Relaxed point defects in Ga3STe2 (Cm)

Each is one defect in a periodic cell, named by the atoms that it adds and removes. Nearby atoms may have rearranged, and its site needn't be the most stable one. Unless it was free, the lattice is the bulk crystal's, which may come from another functional.

S in place of one Ga atom (Ga23S9Te16, charge -5), loosely relaxed in r2SCAN+rVV10:
48
Lattice="-5.7603 5.8597 8.34 -5.7603 -5.8597 8.34 7.7629 5.8597 8.3262" pbc="T T T"
S -0.046 -0.065 2.304
Te -2.324 3.898 5.912
Te 4.5 3.891 5.867
Te 1.06 2.057 6.069
S -2.257 0.124 6.298
Ga -4.593 -4.071 7.197
Ga -1.411 -1.86 7.226
Ga -4.363 0.04 7.226
Ga -4.626 4.06 7.226
Ga -1.113 2.096 7.537
Ga 2.063 4.325 7.616
Ga -0.052 4.467 9.31
Ga 5.614 5.781 9.539
Ga -4.616 -4.134 9.673
Ga -1.525 -2.113 9.675
Ga -4.493 -0.051 9.651
Ga -4.632 4.017 9.663
Ga -1.409 1.683 9.912
Te 4.1 3.83 10.386
Te -5.88 -2.015 10.748
S -2.48 -0.205 10.769
Te -5.815 1.937 10.831
Te 0.962 1.734 11.031
Te -2.403 3.866 11.01
S 1.167 5.686 10.969
Te -2.603 7.833 11.254
S -4.646 0.079 13.899
Te -8.286 2.18 13.88
Te -1.326 1.925 14.21
Te 2.109 7.816 14.248
Te -4.789 3.92 14.341
Te 2.051 3.919 14.316
S -1.382 5.841 14.354
Ga -6.715 0.243 14.77
Ga -3.721 1.637 15.366
Ga -0.288 7.641 15.431
Ga -0.008 -0.046 15.462
Ga -0.354 4.056 15.458
Ga -3.45 5.904 15.512
S -6.686 0.828 16.906
Ga -4.315 1.37 17.722
Ga -0.446 3.961 17.866
Ga -3.56 5.824 17.933
Ga -0.371 7.637 17.857
S -1.419 5.794 18.936
Te -1.485 1.874 19.007
Te -4.802 3.712 18.975
S -3.642 5.845 22.773

S in place of one Ga atom (Ga23S9Te16, charge -2, atomic moments summing to 0.6 μB), loosely relaxed in r2SCAN+rVV10:
48
Lattice="-5.7603 5.8597 8.34 -5.7603 -5.8597 8.34 7.7629 5.8597 8.3262" pbc="T T T"
S -0.072 -0.031 2.325
Te 0.925 1.95 5.96
Te -2.415 3.914 5.996
Te 4.298 3.888 5.968
S -2.42 0.017 6.066
Ga -4.745 -4.102 7.139
Ga -4.492 0.009 7.145
Ga -1.475 -1.888 7.158
Ga -4.791 4.038 7.233
Ga 1.921 4.09 7.232
Ga -1.398 1.767 7.253
Ga -4.746 -4.123 9.585
Ga -1.504 -1.895 9.595
Ga -4.489 -0.015 9.583
Ga 5.613 5.886 9.568
Ga -1.469 1.844 9.685
Ga -4.701 4.016 9.664
Ga 1.9 4.127 9.692
S -2.457 -0.026 10.702
Te 4.372 3.835 10.686
Te -5.819 -1.985 10.758
Te -5.827 1.896 10.84
Te 0.948 1.9 10.829
Te -2.385 3.982 10.785
S 1.353 5.759 11.123
Te -8.309 2.023 13.984
S -4.73 -0.037 14.235
Te -1.408 1.936 14.186
Te 1.973 3.883 14.248
Te 1.972 7.824 14.208
Te -4.842 3.853 14.304
S -1.442 5.834 14.344
Ga -6.854 0.175 15.16
Ga -0.389 4.043 15.447
Ga -0.374 7.607 15.45
Ga -0.118 0.015 15.486
Ga -3.736 1.717 15.503
Ga -3.502 5.832 15.475
S -6.519 1.076 17.145
Ga -4.145 1.522 17.909
Ga -0.416 3.985 17.871
Ga -3.53 5.818 17.896
Ga -0.356 7.578 17.871
S -1.44 5.803 18.955
Te -1.471 1.954 19.095
Te -4.853 3.843 19.075
Te -8.295 1.959 19.311
S -3.802 5.818 22.736

S in place of one Ga atom (Ga23S9Te16, charge -4, atomic moments summing to 0.6 μB), loosely relaxed in r2SCAN+rVV10:
48
Lattice="-5.7603 5.8597 8.34 -5.7603 -5.8597 8.34 7.7629 5.8597 8.3262" pbc="T T T"
S -0.002 -0.063 2.305
Te -2.365 3.835 5.884
Te 0.987 1.965 6.031
Te 4.366 3.889 5.981
S -2.356 -0.006 6.162
Ga -4.609 -4.096 7.18
Ga -1.448 -1.952 7.199
Ga -4.449 0.009 7.186
Ga -4.672 4.045 7.188
Ga -1.292 1.793 7.319
Ga 1.864 4.159 7.61
Ga 0.05 4.776 9.412
Ga 5.668 5.777 9.544
Ga -4.464 -0.031 9.616
Ga -4.608 4.035 9.621
Ga -4.574 -4.134 9.656
Ga -1.493 -2.119 9.654
Ga -1.372 1.699 9.754
Te 4.137 3.883 10.439
Te -5.834 -1.996 10.732
S -2.428 -0.147 10.696
Te -5.771 1.951 10.817
Te 0.977 1.893 10.87
Te -2.299 3.898 10.864
S 1.204 5.846 11.086
Te -2.588 7.878 11.263
Te -8.304 2.105 13.843
S -4.624 -0.011 14.063
Te -1.384 1.911 14.229
Te 2.04 7.815 14.229
Te 2.003 3.878 14.301
Te -4.789 3.837 14.389
S -1.398 5.832 14.357
Ga -6.771 0.168 14.788
Ga -0.043 -0.026 15.469
Ga -3.78 1.605 15.526
Ga -0.39 4.029 15.454
Ga -3.456 5.857 15.521
Ga -0.327 7.627 15.46
S -6.741 0.858 16.871
Ga -0.407 4.031 17.867
Ga -3.532 5.87 17.942
Ga -0.365 7.667 17.887
Ga -3.816 1.538 17.99
Te -4.789 3.812 19.039
S -1.406 5.828 18.969
Te -1.362 1.914 19.108
S -3.693 5.838 22.75

S in place of one Ga atom (Ga23S9Te16, charge -6, atomic moments summing to 0.6 μB), loosely relaxed in r2SCAN+rVV10:
48
Lattice="-5.7603 5.8597 8.34 -5.7603 -5.8597 8.34 7.7629 5.8597 8.3262" pbc="T T T"
S -0.145 -0.249 2.517
Te 4.513 3.927 5.898
Te -2.297 3.865 5.959
Te 1.127 2.109 6.123
S -2.336 0.031 6.207
Ga -1.497 -1.893 7.067
Ga -4.373 -0.058 7.15
Ga -4.426 -3.967 7.268
Ga -4.605 4.113 7.263
Ga 2.177 4.364 7.638
Ga -0.741 2.713 7.87
Ga -0.176 4.695 9.333
Ga -1.629 -2.276 9.51
Ga -4.523 -0.152 9.566
Ga 5.65 5.702 9.578
Ga -4.643 4.014 9.708
Ga -4.816 -4.22 9.754
Ga -1.453 1.592 9.872
Te 4.037 3.78 10.331
S -2.496 -0.282 10.668
Te -5.771 1.858 10.771
Te -5.923 -1.977 10.866
S 1.107 5.718 10.927
Te -2.375 3.849 11.033
Te 0.916 1.726 11.052
Te -2.679 7.802 11.247
Te -8.209 2.188 13.617
S -4.629 0.095 13.875
Te 1.99 3.887 14.24
Te -1.325 1.899 14.271
Te -4.761 3.925 14.34
Te 2.125 7.827 14.301
S -1.396 5.835 14.401
Ga -6.759 0.283 14.619
Ga -3.768 1.638 15.366
Ga -0.287 7.646 15.432
Ga 0.09 -0.03 15.502
Ga -0.328 4.037 15.477
Ga -3.471 5.901 15.553
S -6.748 0.826 16.771
Ga -4.05 1.441 17.783
Ga -0.43 3.963 17.889
Ga -0.368 7.608 17.855
Ga -3.608 5.815 17.964
Te -4.888 3.69 18.923
S -1.449 5.78 18.937
Te -1.486 1.83 19.017
S -3.576 5.904 22.815

S in place of one Te atom (Ga24S9Te15, charge -2), loosely relaxed in r2SCAN+rVV10:
48
Lattice="-5.7603 5.8597 8.34 -5.7603 -5.8597 8.34 7.7629 5.8597 8.3262" pbc="T T T"
S -0.057 -0.119 2.267
S -2.291 0.01 5.828
Te 0.99 1.987 5.865
Te -2.435 3.913 5.872
Te 4.306 3.953 5.886
Ga -1.43 -1.717 7.093
Ga -1.4 1.753 7.071
Ga -4.839 4.044 7.059
Ga 1.981 4.091 7.131
Ga -4.849 -3.873 7.23
Ga -4.288 0.493 7.264
Ga -1.448 -1.733 9.533
Ga -1.44 1.72 9.518
Ga -4.843 3.869 9.494
Ga -1.205 5.882 9.546
Ga -4.505 -0.604 9.581
Ga 1.973 4.043 9.559
Ga 5.617 5.81 9.576
Ga -4.986 -3.966 9.673
S 0.882 5.842 10.632
Te -2.47 3.875 10.72
S -2.316 0.012 10.769
Te -5.786 1.735 10.773
Te 0.959 1.953 10.796
Te 4.334 3.836 10.778
S -6.12 -2.375 10.927
Te 1.818 7.978 13.971
Te -4.795 3.904 14.236
Te -8.254 1.989 14.29
Te -1.392 2.013 14.265
Te 2.026 4.119 14.269
S -4.838 0.019 14.381
S -1.401 5.833 14.43
Ga -0.356 7.688 15.427
Ga -6.924 0.024 15.464
Ga -0.131 0.03 15.487
Ga -3.762 1.807 15.467
Ga -0.259 4.088 15.545
Ga -3.491 5.884 15.466
Ga -3.801 1.762 17.893
Ga -3.474 5.859 17.887
Ga -0.334 7.588 17.869
Ga -0.253 3.922 17.992
S -1.379 5.788 18.955
Te -8.279 2.011 19.118
Te -4.818 3.91 19.063
Te -1.497 1.882 19.159
S -3.808 5.981 22.78

S in place of one Te atom (Ga24S9Te15, charge -4), loosely relaxed in r2SCAN+rVV10:
48
Lattice="-5.7603 5.8597 8.34 -5.7603 -5.8597 8.34 7.7629 5.8597 8.3262" pbc="T T T"
S -0.063 -0.182 2.142
Te 4.324 3.954 5.758
S -2.315 0.062 5.876
Te -2.324 3.915 5.899
Te 1.043 1.972 5.989
Ga -1.465 -1.688 7.103
Ga -4.434 0.642 7.141
Ga -1.368 1.758 7.136
Ga -4.857 -3.841 7.188
Ga 2.137 4.065 7.208
Ga -4.962 3.703 9.375
Ga -1.516 -1.733 9.521
Ga -4.493 -0.554 9.453
Ga 5.594 5.7 9.477
Ga -5.015 -3.993 9.615
Ga -1.408 1.723 9.575
Ga -1.242 5.861 9.565
Ga 2.066 4.063 9.653
S 0.846 5.84 10.645
Te -5.988 1.661 10.7
Te -2.568 3.854 10.686
S -2.351 0.021 10.781
Te 0.982 1.95 10.822
S -6.061 -2.338 10.852
Te 4.332 3.95 10.981
Te 2.07 8.103 13.532
Te -8.232 1.994 14.293
Te -1.388 2.065 14.33
Te -4.789 3.933 14.303
Te 1.977 4.168 14.275
S -1.34 5.89 14.434
S -4.776 -0.001 14.469
Ga 2.935 9.854 15.255
Ga -0.137 -0.031 15.398
Ga 0.015 7.8 15.431
Ga -6.883 0.034 15.494
Ga -3.757 1.83 15.519
Ga -0.291 4.181 15.612
Ga -3.343 5.91 15.568
Ga -0.841 7.498 17.84
Ga -3.814 1.779 17.942
Ga -3.347 5.855 17.992
Ga -0.301 3.966 18.067
Te -1.412 1.795 19.055
Te -8.339 1.993 19.091
Te -4.914 3.902 19.055
S -1.505 5.484 19.353
S -3.79 6.007 22.736
